Relaxed structures from a DFT study of the step Ge-H* + Hf(NEtMe)4 → Ge-Hf(NEtMe)3* + HNEtMe on Ge(100)-(2×1), with one H on each dimer atom

They can include metastable forms, forms that only their symmetry keeps from distorting, and reference structures, such as a clean host or a free molecule. Many lattices were held, and may come from another functional. Learned potentials proposed many of the starting structures, and made any amorphous part.

A slab (9 C, 56 Ge, 47 H, 1 Hf and 3 N atoms), relaxed in r2SCAN+rVV10 with the first 32 atoms held:
116
Lattice="11.3135 0 0 0 11.3135 0 0 0 27" pbc="T T F"
H 3.677 0.848 4.757
H 9.331 0.846 4.75
H 4.808 1.98 4.757
H 10.467 1.982 4.75
H 0.846 3.674 4.75
H 6.505 3.677 4.757
H 1.982 4.811 4.75
H 7.637 4.808 4.757
H 3.674 6.503 4.75
H 9.334 6.505 4.757
H 4.811 7.639 4.75
H 10.465 7.637 4.757
H 0.848 9.334 4.757
H 6.503 9.331 4.75
H 1.98 10.465 4.757
H 7.639 10.467 4.75
Ge 2.828 0 5.687
Ge 8.485 0 5.687
Ge 0 2.828 5.687
Ge 5.657 2.828 5.687
Ge 2.828 5.657 5.687
Ge 8.485 5.657 5.687
Ge 0 8.485 5.687
Ge 5.657 8.485 5.687
Ge 1.414 1.414 7.102
Ge 7.071 1.414 7.102
Ge 4.243 4.243 7.102
Ge 9.899 4.243 7.102
Ge 1.414 7.071 7.102
Ge 7.071 7.071 7.102
Ge 4.243 9.899 7.102
Ge 9.899 9.899 7.102
Ge 11.291 0.023 8.515
Ge 8.507 2.804 8.516
Ge 2.807 2.851 8.512
Ge 0.021 5.639 8.511
Ge 5.634 5.68 8.515
Ge 2.849 8.463 8.518
Ge 8.46 8.508 8.513
Ge 5.684 11.288 8.511
Ge 4.25 1.414 9.836
Ge 7.073 4.245 9.846
Ge 9.896 7.073 9.842
Ge 1.408 9.898 9.85
Ge 9.895 1.408 10.02
Ge 1.416 4.247 10.006
Ge 4.246 7.075 10.019
Ge 7.068 9.896 10.018
Ge 5.657 2.83 11.208
Ge 8.49 5.657 11.214
Ge 11.29 8.494 11.218
Ge 2.841 11.31 11.201
Ge -0.001 2.839 11.465
Ge 2.824 5.661 11.475
Ge 5.671 8.472 11.494
Ge 8.487 11.296 11.489
Ge 1.502 1.344 12.738
Ge 6.991 1.491 12.766
Ge 4.328 4.169 12.771
Ge 9.829 4.335 12.775
Ge 7.21 7.012 12.792
Ge 1.308 7.15 12.758
Ge 9.936 9.774 12.815
Ge 4.164 9.975 12.779
Ge 5.116 0.547 14.025
Ge 3.349 2.309 14.025
Ge 7.965 3.353 14.021
Ge 6.21 5.127 14.013
Ge 10.75 6.225 14.039
Ge 2.262 9.024 14.004
Ge 0.523 10.803 13.984
Ge 8.958 7.995 14.242
H 4.982 7.653 15.255
H 6.084 9.028 15.348
H 11.224 5.776 15.442
H 5.493 0.189 15.479
H 2.966 2.674 15.476
H 8.333 2.981 15.478
H 5.86 5.445 15.488
H 2.553 8.652 15.478
H 0.272 11.222 15.454
C 5.423 8.379 15.955
H 9.116 0.382 16.075
H 4.616 9.025 16.328
H 9.863 10.141 16.419
Hf 8.011 8.467 16.826
C 9.24 10.939 16.864
N 6.155 7.729 17.027
H 8.852 5.793 17.12
H 6.907 0.896 17.29
H 4.661 6.29 17.272
N 7.972 10.407 17.33
H 9.832 0.069 17.679
H 10.49 5.888 17.769
H 5.244 10.418 17.827
C 5.287 6.957 17.888
C 7.163 0.09 17.998
C 9.446 6.163 17.969
N 9.298 7.605 18.106
H 6.661 5.375 18.399
H 4.587 7.639 18.402
C 5.899 10.824 18.6
H 7.767 0.565 18.79
H 9.106 5.616 18.859
C 6.059 6.137 18.901
H 10.157 9.26 19.022
H 5.346 0.285 19.138
H 11.129 7.791 19.106
C 10.099 8.177 19.176
H 6.136 10.018 19.301
H 6.733 6.771 19.487
H 5.375 5.632 19.587
C 9.544 7.905 20.571
H 8.545 8.339 20.671
H 9.473 6.835 20.777
H 10.189 8.349 21.335

A slab (9 C, 56 Ge, 47 H, 1 Hf and 3 N atoms), relaxed in rev-vdW-DF2 with the first 32 atoms held:
116
Lattice="11.3135 0 0 0 11.3135 0 0 0 27" pbc="T T F"
H 3.677 0.848 4.757
H 9.331 0.846 4.75
H 4.808 1.98 4.757
H 10.467 1.982 4.75
H 0.846 3.674 4.75
H 6.505 3.677 4.757
H 1.982 4.811 4.75
H 7.637 4.808 4.757
H 3.674 6.503 4.75
H 9.334 6.505 4.757
H 4.811 7.639 4.75
H 10.465 7.637 4.757
H 0.848 9.334 4.757
H 6.503 9.331 4.75
H 1.98 10.465 4.757
H 7.639 10.467 4.75
Ge 2.828 0 5.687
Ge 8.485 0 5.687
Ge 0 2.828 5.687
Ge 5.657 2.828 5.687
Ge 2.828 5.657 5.687
Ge 8.485 5.657 5.687
Ge 0 8.485 5.687
Ge 5.657 8.485 5.687
Ge 1.414 1.414 7.102
Ge 7.071 1.414 7.102
Ge 4.243 4.243 7.102
Ge 9.899 4.243 7.102
Ge 1.414 7.071 7.102
Ge 7.071 7.071 7.102
Ge 4.243 9.899 7.102
Ge 9.899 9.899 7.102
Ge 11.291 0.024 8.556
Ge 2.808 2.849 8.55
Ge 8.506 2.805 8.558
Ge 0.019 5.641 8.55
Ge 5.634 5.681 8.557
Ge 2.847 8.466 8.56
Ge 8.46 8.507 8.553
Ge 5.682 11.288 8.551
Ge 4.248 1.412 9.918
Ge 7.074 4.249 9.931
Ge 9.895 7.073 9.926
Ge 1.406 9.9 9.938
Ge 9.894 1.407 10.095
Ge 1.414 4.247 10.073
Ge 4.244 7.075 10.096
Ge 7.064 9.893 10.09
Ge 5.652 2.832 11.328
Ge 8.492 5.658 11.344
Ge 11.285 8.496 11.346
Ge 2.846 11.306 11.329
Ge 11.312 2.844 11.57
Ge 2.817 5.66 11.58
Ge 5.674 8.468 11.607
Ge 8.484 11.289 11.595
Ge 1.5 1.354 12.884
Ge 6.994 1.485 12.909
Ge 4.316 4.174 12.919
Ge 9.84 4.332 12.935
Ge 1.306 7.14 12.912
Ge 4.176 9.971 12.941
Ge 7.217 7.027 12.957
Ge 9.915 9.771 12.978
Ge 5.123 0.551 14.213
Ge 3.34 2.318 14.211
Ge 7.976 3.337 14.2
Ge 6.208 5.127 14.193
Ge 10.751 6.224 14.235
Ge 2.263 9.016 14.192
Ge 0.508 10.818 14.167
Ge 8.947 8.009 14.46
H 4.963 7.625 15.507
H 11.259 5.755 15.637
H 6.053 9.028 15.599
H 5.523 0.192 15.677
H 2.942 2.699 15.67
H 8.351 2.947 15.667
H 5.84 5.434 15.69
H 2.549 8.631 15.688
H 0.261 11.258 15.655
C 5.401 8.361 16.213
H 9.097 0.456 16.365
H 4.58 8.995 16.6
H 9.861 10.195 16.652
Hf 8.008 8.477 17.062
C 9.231 10.979 17.13
H 8.873 5.797 17.336
N 6.155 7.716 17.281
H 4.703 6.22 17.528
H 6.884 0.916 17.588
N 7.964 10.422 17.586
H 10.539 5.913 17.947
H 9.827 0.088 17.967
C 5.302 6.923 18.147
H 5.203 10.43 18.082
C 9.488 6.174 18.178
C 7.143 0.085 18.28
N 9.325 7.617 18.327
H 4.563 7.594 18.641
H 6.729 5.39 18.718
C 5.873 10.804 18.87
H 7.75 0.546 19.091
H 9.179 5.612 19.08
C 6.081 6.144 19.193
H 10.178 9.29 19.244
H 11.184 7.826 19.29
H 5.327 0.258 19.441
C 10.141 8.196 19.389
H 6.107 9.967 19.549
H 6.717 6.813 19.795
H 5.391 5.619 19.872
C 9.624 7.899 20.799
H 8.612 8.315 20.93
H 9.579 6.818 21
H 10.284 8.353 21.556

A slab (9 C, 56 Ge, 47 H, 1 Hf and 3 N atoms), relaxed in PBEsol with the first 32 atoms held:
116
Lattice="11.3135 0 0 0 11.3135 0 0 0 27" pbc="T T F"
H 3.677 0.848 4.757
H 9.331 0.846 4.75
H 4.808 1.98 4.757
H 10.467 1.982 4.75
H 0.846 3.674 4.75
H 6.505 3.677 4.757
H 1.982 4.811 4.75
H 7.637 4.808 4.757
H 3.674 6.503 4.75
H 9.334 6.505 4.757
H 4.811 7.639 4.75
H 10.465 7.637 4.757
H 0.848 9.334 4.757
H 6.503 9.331 4.75
H 1.98 10.465 4.757
H 7.639 10.467 4.75
Ge 2.828 0 5.687
Ge 8.485 0 5.687
Ge 0 2.828 5.687
Ge 5.657 2.828 5.687
Ge 2.828 5.657 5.687
Ge 8.485 5.657 5.687
Ge 0 8.485 5.687
Ge 5.657 8.485 5.687
Ge 1.414 1.414 7.102
Ge 7.071 1.414 7.102
Ge 4.243 4.243 7.102
Ge 9.899 4.243 7.102
Ge 1.414 7.071 7.102
Ge 7.071 7.071 7.102
Ge 4.243 9.899 7.102
Ge 9.899 9.899 7.102
Ge 11.288 0.027 8.526
Ge 8.506 2.806 8.529
Ge 2.805 2.851 8.521
Ge 0.022 5.637 8.52
Ge 5.629 5.684 8.526
Ge 2.847 8.465 8.531
Ge 8.46 8.508 8.522
Ge 5.686 11.285 8.521
Ge 4.248 1.413 9.854
Ge 7.07 4.251 9.868
Ge 9.897 7.072 9.862
Ge 1.403 9.9 9.875
Ge 9.894 1.41 10.044
Ge 1.415 4.246 10.025
Ge 4.242 7.077 10.044
Ge 7.071 9.894 10.037
Ge 2.839 -0.001 11.235
Ge 5.654 2.83 11.237
Ge 8.49 5.662 11.249
Ge 11.289 8.491 11.257
Ge 0 2.842 11.497
Ge 2.819 5.658 11.507
Ge 5.676 8.472 11.522
Ge 8.491 11.29 11.519
Ge 1.501 1.346 12.783
Ge 6.99 1.487 12.795
Ge 4.325 4.166 12.808
Ge 9.831 4.339 12.816
Ge 7.218 7.024 12.841
Ge 1.305 7.143 12.807
Ge 4.169 9.977 12.811
Ge 9.929 9.762 12.864
Ge 7.963 3.349 14.05
Ge 6.214 5.125 14.049
Ge 2.273 9.022 14.047
Ge 0.522 10.795 14.031
Ge 5.118 0.546 14.065
Ge 3.355 2.302 14.066
Ge 10.737 6.233 14.092
Ge 8.952 8.002 14.32
H 5.016 7.562 15.405
H 5.503 0.181 15.526
H 2.976 2.669 15.525
H 8.328 2.967 15.513
H 5.861 5.443 15.542
H 11.217 5.771 15.498
H 2.598 8.66 15.533
H 6.067 8.995 15.509
H 0.254 11.206 15.516
C 5.438 8.301 16.121
H 9.141 0.399 16.234
H 4.597 8.911 16.515
H 9.869 10.121 16.506
Hf 8.041 8.451 16.931
C 9.253 10.915 16.998
H 8.948 5.838 17.159
N 6.208 7.671 17.174
H 6.926 0.886 17.401
H 4.839 6.106 17.41
N 7.98 10.387 17.444
H 9.862 0.005 17.836
H 10.61 5.969 17.778
H 5.231 10.416 17.88
C 9.552 6.205 18.017
C 5.39 6.847 18.032
C 7.164 0.06 18.11
N 9.356 7.63 18.209
H 4.605 7.483 18.501
H 6.885 5.404 18.648
C 5.884 10.802 18.68
H 7.762 0.53 18.923
H 9.251 5.605 18.899
C 6.185 6.127 19.099
H 5.324 0.265 19.226
H 11.211 7.898 19.153
H 10.113 9.296 19.198
C 10.147 8.194 19.285
H 6.096 9.972 19.376
H 6.776 6.839 19.702
H 5.513 5.574 19.775
C 9.679 7.789 20.678
H 9.707 6.695 20.818
H 8.644 8.13 20.853
H 10.325 8.239 21.452
